Relaxed structures: InAs/Al0.5625Ga0.4375As0.4375Sb0.5625 on InP(110)

Each layer is strained to the substrate's lattice, and an alloy is one quasirandom cell.

A superlattice of the two layers (Al18As46Ga14In32Sb18), relaxed in r2SCAN:
128
Lattice="8.3226 0 0 0 11.77 0 0 0 34.5316" pbc="T T T"
As 2.059 4.332 1.099
As 6.266 4.338 1.113
In 0.004 5.922 1.059
As 2.058 10.145 1.1
As 6.266 10.149 1.124
In 4.159 5.848 1.156
In 0.002 11.719 1.165
In 4.16 11.67 1.17
In 2.077 2.894 3.305
In 6.247 2.89 3.317
As 0.003 7.221 3.34
In 2.075 8.764 3.336
In 6.249 8.759 3.345
As 0.002 1.349 3.369
As 4.16 1.345 3.352
As 4.16 7.23 3.376
As 2.084 4.277 5.537
As 6.238 4.278 5.546
As 2.083 10.178 5.548
As 6.239 10.181 5.545
In 0.001 5.812 5.551
In 4.16 5.823 5.58
In 0.001 11.717 5.582
In 4.16 11.727 5.572
In 6.243 8.764 7.744
As 0 1.348 7.793
As 4.16 1.351 7.784
In 2.079 2.89 7.759
In 6.243 2.889 7.771
As 0.001 7.221 7.764
As 4.16 7.227 7.788
In 2.078 8.769 7.76
As 6.244 10.172 9.949
As 2.078 4.291 9.974
As 6.243 4.29 9.989
In 0 5.835 9.992
In 4.161 5.83 10.007
As 2.078 10.165 9.982
In 0.001 11.712 10.004
In 4.159 11.705 9.984
As 4.165 1.34 12.193
As 8.318 1.334 12.226
In 2.078 2.87 12.171
In 6.244 2.885 12.201
As 4.165 7.236 12.22
As 8.318 7.231 12.213
In 2.078 8.771 12.201
In 6.244 8.782 12.157
As 2.084 4.283 14.371
As 6.238 4.277 14.424
In 0.004 5.814 14.424
In 4.157 5.829 14.433
As 2.082 10.177 14.417
As 6.24 10.184 14.36
In 4.157 11.736 14.421
In 0.004 11.729 14.466
In 6.251 8.708 16.509
As 4.137 1.383 16.635
In 2.078 2.979 16.633
In 2.07 8.787 16.635
As 0.025 1.383 16.689
In 6.246 2.928 16.679
As 0.021 7.184 16.668
As 4.141 7.193 16.678
Al 4.05 11.767 18.634
Ga 0.085 0.062 18.749
Sb 6.255 10.353 18.728
As 2.067 4.545 18.77
As 6.26 4.548 18.777
Al 0.006 5.911 18.763
Al 4.159 5.886 18.756
As 2.056 10.353 18.762
As 0.019 1.575 20.707
Sb 4.154 1.586 20.725
Al 6.36 3.037 20.704
Al 1.972 3.054 20.716
As 4.139 7.424 20.694
Ga 2.067 8.834 20.716
As 0.024 7.401 20.763
Al 6.254 8.722 20.773
Al 4.149 6.081 22.747
Ga 0.006 0.193 22.763
Al 4.165 0.093 22.888
Sb 2.053 4.541 22.897
Sb 6.28 4.553 22.888
Ga 0.025 6.152 22.918
Sb 2.042 10.33 22.893
Sb 6.287 10.321 22.88
Sb 0.014 1.577 25.03
Sb 4.151 7.422 25.03
Ga 6.362 8.848 25.048
Sb 4.147 1.587 25.06
Ga 2.073 3.165 25.13
As 0.019 7.41 25.066
Ga 1.969 8.91 25.124
Al 6.248 3.166 25.154
Al 0.009 5.984 27.121
Al 4.039 11.724 27.122
Ga 0.085 0.062 27.188
As 2.048 4.564 27.162
As 6.278 4.575 27.167
Al 4.156 5.886 27.202
As 2.029 10.316 27.154
Sb 6.269 10.33 27.179
As 0.023 1.585 29.127
Al 6.365 3.043 29.099
Al 1.965 3.077 29.133
As 4.131 7.418 29.136
Ga 2.059 8.826 29.13
Sb 4.147 1.594 29.174
As 0.023 7.398 29.169
Al 6.252 8.709 29.237
Ga 0.003 0.184 31.159
Al 4.149 6.07 31.176
Al 4.165 0.079 31.321
Sb 2.046 4.539 31.347
Sb 6.277 4.549 31.297
Ga 0.012 6.153 31.319
Sb 2.039 10.331 31.302
Sb 6.289 10.324 31.342
Sb 8.316 1.548 33.41
Sb 4.168 7.464 33.417
As 8.32 7.462 33.429
Sb 4.166 1.562 33.482
Ga 2.072 3.082 33.543
Al 6.248 3.126 33.542
Ga 1.978 8.892 33.53
Ga 6.349 8.904 33.562
